Relaxed surfaces of GaMnO3 (C2/m)

Miller indices refer to the conventional cell with roughly a = 13.0 Å, b = 3.0 Å, c = 5.8 Å, beta = 104.0°. A slab's termination, or an adsorbate's site, needn't be the most stable one. Unless it was free, the lattice is the bulk crystal's, which may come from another functional.

A (100) slab (8 Ga, 8 Mn and 24 O atoms), relaxed in r2SCAN:
40
Lattice="5.6872 0 0 0.0177 5.9279 0 0 0 25.1591" pbc="T T F"
O 0.174 0.001 7.187
O 0.182 2.965 7.187
O 2.668 2.961 7.181
O 2.677 5.925 7.181
Mn 1.421 1.481 7.349
Mn 1.43 4.445 7.349
Ga 4.267 2.963 8.158
Ga 4.276 5.927 8.158
O 4.263 1.481 9.205
O 4.272 4.445 9.205
O 1.437 1.481 9.44
O 1.446 4.445 9.44
Ga 1.413 -0.001 10.472
Ga 1.422 2.963 10.472
Mn 4.285 1.483 11.329
Mn 4.294 4.447 11.329
O 5.512 0.002 11.44
O 5.521 2.966 11.44
O 2.998 2.963 11.494
O 3.007 5.927 11.494
O 1.517 1.482 13.719
O 4.04 1.485 13.665
O 1.526 4.446 13.719
O 4.049 4.449 13.665
Mn 2.744 0.001 13.83
Mn 2.753 2.965 13.83
Ga 5.616 1.484 14.687
Ga 5.625 4.448 14.687
O 5.592 0.002 15.719
O 5.601 2.966 15.719
O 2.766 0.003 15.954
O 2.775 2.967 15.954
Ga 2.771 1.485 17.001
Ga 2.78 4.449 17.001
Mn 5.609 0.003 17.81
Mn 5.618 2.967 17.81
O 1.169 1.483 17.972
O 4.37 1.487 17.978
O 1.177 4.447 17.972
O 4.379 4.451 17.978
